Relaxed structures: MgS/Hg0.0625Mg0.9375S on ZnSe(001)

Each layer is strained to the substrate's lattice, and an alloy is one quasirandom cell.

A superlattice of the two layers (Hg2Mg46S48), relaxed in r2SCAN:
96
Lattice="7.9861 0 0 0 7.9861 0 0 0 33.9763" pbc="T T T"
Mg 0 0 0.694
Mg 3.993 0 0.701
Mg 0 3.993 0.703
Mg 3.993 3.993 0.721
S 1.994 0 2.11
S 5.992 0 2.11
S 1.991 3.993 2.12
S 5.995 3.993 2.12
Mg 1.995 1.994 3.523
Mg 5.991 1.994 3.523
Mg 1.995 5.992 3.523
Mg 5.991 5.992 3.523
S 0 1.996 4.934
S 3.993 1.996 4.932
S 0 5.99 4.934
S 3.993 5.99 4.932
Mg 0 0 6.342
Mg 3.993 0 6.342
Mg 0 3.993 6.341
Mg 3.993 3.993 6.341
S 1.996 0 7.75
S 5.99 0 7.75
S 1.996 3.993 7.752
S 5.99 3.993 7.752
Mg 1.994 1.995 9.159
Mg 5.992 1.995 9.159
Mg 1.994 5.991 9.159
Mg 5.992 5.991 9.159
S 0 1.994 10.573
S 3.993 1.991 10.564
S 0 5.992 10.573
S 3.993 5.995 10.564
Mg 0 0 11.988
Mg 3.993 0 11.98
Mg 0 3.993 11.979
Mg 3.993 3.993 11.96
S 2 0 13.396
S 5.986 0 13.396
S 2.007 3.993 13.375
S 5.979 3.993 13.375
Mg 2.016 2.005 14.794
Mg 5.97 2.005 14.794
Mg 2.016 5.981 14.794
Mg 5.97 5.981 14.794
S 3.993 2 16.231
S 0 2.084 16.161
S 0 5.902 16.161
S 3.993 5.986 16.231
Hg 0 0 17.638
Mg 3.993 0 17.638
Mg 0 3.993 17.673
Mg 3.993 3.993 17.654
S 2.079 0 19.141
S 5.907 0 19.141
S 2 3.993 19.074
S 5.987 3.993 19.074
Mg 2.001 2.012 20.509
Mg 5.985 2.012 20.509
Mg 2.001 5.974 20.509
Mg 5.985 5.974 20.509
S 0 1.999 21.913
S 3.993 2.003 21.924
S 0 5.987 21.913
S 3.993 5.983 21.924
Mg 0 0 23.326
Mg 3.993 0 23.323
Mg 0 3.993 23.331
Mg 3.993 3.993 23.328
S 1.998 0 24.741
S 5.988 0 24.741
S 2.003 3.993 24.732
S 5.983 3.993 24.732
Mg 2.013 2.001 26.145
Mg 5.973 2.001 26.145
Mg 2.013 5.985 26.145
Mg 5.973 5.985 26.145
S 0 2.08 27.515
S 0 5.906 27.515
S 3.993 1.998 27.581
S 3.993 5.988 27.581
Hg 0 0 29.006
Mg 3.993 0 28.987
Mg 0 3.993 29.021
Mg 3.993 3.993 29.002
S 2 3.993 30.425
S 5.986 3.993 30.426
S 2.083 0 30.497
S 5.904 0 30.497
Mg 2.004 2.015 31.863
Mg 5.982 2.015 31.863
Mg 2.004 5.971 31.863
Mg 5.982 5.971 31.863
S 0 2.001 33.262
S 3.993 2.008 33.283
S 0 5.985 33.262
S 3.993 5.978 33.283
